Relaxed structures from a DFT study of one Cs atom on free-standing graphene with a four-atom hole (one C and its three neighbours)

They can include metastable forms and reference structures, such as a clean host or a free molecule. Learned potentials proposed many of the starting structures, and made any amorphous part.

A slab (C68Cs), relaxed in r2SCAN+rVV10:
69
Lattice="14.7285 0 0 -7.3642 12.7552 0 0 0 14" pbc="T T F"
C 2.08 1.202 5.771
C 12.635 1.209 5.773
C 4.801 1.388 5.785
C 7.363 1.412 5.787
C 9.924 1.389 5.787
C 3.492 2.016 5.783
C 11.232 2.018 5.786
C -0.868 2.083 5.779
C 0.864 2.079 5.777
C 6.085 2.107 5.786
C 8.636 2.109 5.788
C -1.162 3.499 5.792
C 1.16 3.501 5.79
C 3.602 3.462 5.786
C 6.114 3.531 5.787
C 8.61 3.532 5.789
C 11.122 3.466 5.79
C -2.407 4.206 5.794
C 2.402 4.203 5.79
C 4.868 4.219 5.788
C 9.855 4.221 5.791
C 0.001 4.285 5.793
C 7.362 4.252 5.789
C -2.445 5.649 5.798
C 2.444 5.649 5.795
C 0 5.679 5.798
C 4.904 5.671 5.791
C 7.363 5.694 5.79
C 9.822 5.673 5.794
C -3.681 6.38 5.798
C -1.231 6.378 5.8
C 1.231 6.378 5.799
C 3.678 6.379 5.794
C 6.144 6.428 5.791
C 8.581 6.431 5.792
C -3.695 7.816 5.798
C -1.228 7.792 5.801
C 1.23 7.792 5.801
C 3.693 7.813 5.795
C 6.166 7.904 5.789
C 8.562 7.903 5.791
C -2.455 8.5 5.8
C 0.001 8.502 5.802
C 2.456 8.499 5.798
C -4.926 8.574 5.795
C 4.924 8.572 5.792
C 7.364 8.723 5.787
C -2.443 9.913 5.797
C 0.002 9.922 5.799
C 2.445 9.915 5.796
C -4.911 10.002 5.793
C 4.911 9.998 5.79
C 7.363 10.352 5.773
C -3.651 10.611 5.793
C -1.225 10.63 5.796
C 1.225 10.632 5.796
C 3.653 10.611 5.792
C -5.986 10.986 5.779
C 5.996 10.966 5.779
C -3.753 12.006 5.789
C -1.252 12.046 5.792
C 1.249 12.047 5.792
C 3.752 12.011 5.789
C -5.143 12.446 5.777
C 5.126 12.466 5.778
C -2.524 12.734 5.788
C 2.518 12.736 5.789
C -0.001 12.752 5.79
Cs 0.005 0.001 8.229
